Relaxed structures: LaMnF5

In LaMnF5, one La atom in 4 was replaced by Ca or Sc. All runs used one cell of 28 atoms, in which the atoms and the lattice relaxed.

LaMnF5 (C2/c), spin-polarized, not the ground state, relaxed in r2SCAN:
{"group": "C2/c", "cell": {"a": 9.505, "b": 6.955, "c": 8.046, "beta": 114.91}, "sites": [["F", "4e", 0, 0.0998, 0.75], ["F", "8f", 0.0075, 0.3092, 0.4676], ["F", "8f", 0.2366, 0.02, 0.121], ["La", "4e", 0, 0.4467, 0.75], ["Mn", "4a", 0, 0, 0]]}

LaMnF5 (C2/c), spin-polarized, not the ground state, relaxed in PBEsol:
{"group": "C2/c", "cell": {"a": 9.439, "b": 6.935, "c": 8.003, "beta": 114.91}, "sites": [["F", "4e", 0, 0.1021, 0.75], ["F", "8f", 0.0071, 0.3102, 0.4676], ["F", "8f", 0.2366, 0.0194, 0.1209], ["La", "4e", 0, 0.4473, 0.75], ["Mn", "4a", 0, 0, 0]]}

LaMnF5 (C2/c), spin-polarized, not the ground state, relaxed in r2SCAN+rVV10:
{"group": "C2/c", "cell": {"a": 9.481, "b": 6.926, "c": 8.016, "beta": 114.9}, "sites": [["F", "4e", 0, 0.0988, 0.75], ["F", "8f", 0.0083, 0.309, 0.4677], ["F", "8f", 0.2365, 0.0208, 0.1214], ["La", "4e", 0, 0.4462, 0.75], ["Mn", "4a", 0, 0, 0]]}

Ca substituting for La in LaMnF5 (C2/c), 1 in 4, spin-polarized, not the ground state, relaxed in r2SCAN:
28
Lattice="0.0003 -6.9026 0.0004 1.3919 3.4508 7.1262 -9.3122 0.0004 0.0075" pbc="T T T"
Mn -4.714 -3.442 0.039
Mn -9.207 -0.003 0.025
F -0.208 -2.131 0.178
F -4.872 -5.571 0.275
F -2.876 -3.64 0.796
F -7.501 -0.209 0.91
La -0.818 -3.81 1.777
F -5.474 -2.812 1.782
Ca -5.474 -0.357 1.78
F -0.818 0.631 1.779
F -3.448 -0.206 2.653
F -8.073 -3.638 2.767
F -6.078 1.331 3.286
F -1.432 -2.131 3.376
Mn -6.234 -3.443 3.523
Mn -1.742 -0.003 3.538
F -1.856 -4.769 3.8
F -6.471 -1.337 3.754
F -4.457 -3.304 4.395
F 0.038 0.149 4.432
La -7.115 0.368 5.228
F -7.019 -4.056 5.333
F -2.536 -0.603 5.356
La -2.442 -3.082 5.461
F -0.284 -3.299 6.251
F -5.099 0.15 6.295
F -7.699 -1.318 6.89
F -3.083 2.114 6.936

Ca substituting for La in LaMnF5 (C2/c), 1 in 4, spin-polarized, not the ground state, relaxed in PBEsol:
28
Lattice="-0.0001 -6.8907 0 1.3805 3.4454 7.0973 -9.2568 -0.0001 0.0118" pbc="T T T"
Mn -4.681 -3.437 0.041
Mn -9.159 -0.006 0.028
F -0.203 -2.139 0.183
F -4.829 -5.57 0.269
F -2.859 -3.619 0.807
F -7.459 -0.193 0.892
La -0.814 -3.807 1.771
F -5.442 -2.792 1.777
Ca -5.442 -0.35 1.777
F -0.813 0.64 1.771
F -8.026 -3.613 2.746
F -3.426 -0.187 2.66
F -6.06 1.321 3.283
F -1.431 -2.139 3.357
Mn -6.204 -3.437 3.513
Mn -1.726 -0.006 3.526
F -1.832 -4.755 3.788
F -6.434 -1.328 3.752
F -4.439 -3.309 4.385
F 0.048 0.141 4.4
La -7.073 0.363 5.22
F -7 -4.066 5.314
F -2.508 -0.621 5.336
La -2.432 -3.082 5.432
F -0.295 -3.298 6.24
F -5.065 0.143 6.266
F -7.667 -1.31 6.865
F -3.067 2.117 6.901

Ca substituting for La in LaMnF5 (C2/c), 1 in 4, spin-polarized, not the ground state, relaxed in r2SCAN+rVV10:
28
Lattice="-0.0002 -6.8677 0 1.3888 3.4339 7.0974 -9.2862 -0.0003 0.0067" pbc="T T T"
Mn -4.71 -3.429 0.035
Mn -9.171 0.003 0.028
F -0.234 -2.112 0.17
F -4.898 -5.547 0.269
F -2.869 -3.676 0.773
F -7.491 -0.236 0.942
La -0.816 -3.785 1.77
F -5.459 -2.798 1.774
Ca -5.459 -0.366 1.773
F -0.816 0.629 1.77
F -3.428 -0.231 2.606
F -8.05 -3.673 2.777
F -6.024 1.321 3.277
F -1.402 -2.112 3.369
Mn -6.207 -3.429 3.512
Mn -1.747 0.003 3.519
F -6.475 -1.335 3.733
F -1.877 -4.739 3.777
F -4.43 -3.254 4.371
F 0.015 0.172 4.438
La -7.105 0.374 5.198
F -6.97 -4.026 5.325
F -2.558 -0.592 5.32
La -2.424 -3.059 5.446
F -0.257 -3.258 6.199
F -5.098 0.183 6.273
F -7.649 -1.305 6.869
F -3.051 2.098 6.913

Sc substituting for La in LaMnF5 (C2/c), 1 in 4, spin-polarized, not the ground state, relaxed in r2SCAN:
28
Lattice="0 -6.8511 0 1.3811 3.4256 7.1248 -9.3139 0 0.0221" pbc="T T T"
Mn -4.758 -3.4 0.091
Mn -9.134 -0.002 0.056
F -0.127 -2.107 0.217
F -4.943 -5.584 0.491
F -2.856 -3.665 0.765
F -7.297 -0.242 1.007
La -0.819 -3.781 1.784
F -5.476 -2.474 1.795
Sc -5.476 -0.323 1.795
F -0.819 0.655 1.784
F -3.655 -0.242 2.583
F -8.095 -3.665 2.825
F -6.009 1.267 3.099
F -1.511 -2.107 3.351
Mn -6.194 -3.4 3.499
Mn -1.818 -0.002 3.534
F -6.376 -1.194 3.628
F -1.889 -4.741 3.83
F -4.392 -3.302 4.403
F 0.024 0.078 4.484
La -7.15 0.382 5.215
F -6.927 -4.092 5.352
F -2.644 -0.666 5.362
La -2.42 -3.043 5.5
F -0.281 -3.347 6.209
F -5.179 0.124 6.312
F -7.682 -1.316 6.885
F -3.195 2.232 7.087

Sc substituting for La in LaMnF5 (C2/c), 1 in 4, spin-polarized, not the ground state, relaxed in PBEsol:
28
Lattice="0 -6.8377 0 1.3731 3.4188 7.0952 -9.2606 0 0.0221" pbc="T T T"
Mn -4.722 -3.398 0.094
Mn -9.092 -0.008 0.055
F -0.128 -2.115 0.215
F -4.897 -5.577 0.486
F -2.842 -3.619 0.791
F -7.255 -0.233 0.984
La -0.814 -3.778 1.777
F -5.445 -2.464 1.788
Sc -5.445 -0.318 1.788
F -0.814 0.665 1.777
F -3.634 -0.233 2.592
F -8.047 -3.619 2.785
F -5.992 1.26 3.09
F -1.501 -2.115 3.338
Mn -6.168 -3.398 3.481
Mn -1.797 -0.008 3.521
F -6.343 -1.189 3.616
F -1.875 -4.733 3.814
F -4.389 -3.305 4.4
F 0.046 0.09 4.442
La -7.1 0.369 5.203
F -6.922 -4.105 5.319
F -2.595 -0.686 5.351
La -2.417 -3.05 5.468
F -0.302 -3.328 6.206
F -5.127 0.114 6.27
F -7.641 -1.314 6.857
F -3.173 2.23 7.054

Sc substituting for La in LaMnF5 (C2/c), 1 in 4, spin-polarized, not the ground state, relaxed in r2SCAN+rVV10:
28
Lattice="0 -6.8171 0 1.365 3.4086 7.0743 -9.276 0 0.0357" pbc="T T T"
Mn -9.085 -6.795 0.07
Mn -4.751 -3.383 0.09
F -0.141 -2.076 0.219
F -4.972 -5.557 0.479
F -2.84 -3.762 0.699
F -7.293 -0.25 1.063
La -0.818 -3.746 1.773
F -5.456 -2.462 1.791
Sc -5.456 -0.323 1.791
F -0.818 0.661 1.773
F -3.619 -0.25 2.519
F -8.072 -3.762 2.882
F -5.941 1.26 3.102
F -1.495 -2.076 3.327
Mn -6.161 -3.383 3.492
Mn -1.828 0.022 3.511
F -6.363 -1.193 3.626
F -1.886 -4.698 3.809
F -4.331 -3.262 4.331
F -0.028 0.058 4.519
La -7.15 0.41 5.176
F -2.727 -0.641 5.292
F -6.821 -4.049 5.364
La -2.398 -2.999 5.48
F -0.244 -3.35 6.101
F -5.216 0.146 6.325
F -7.661 -1.289 6.847
F -3.185 2.215 7.03
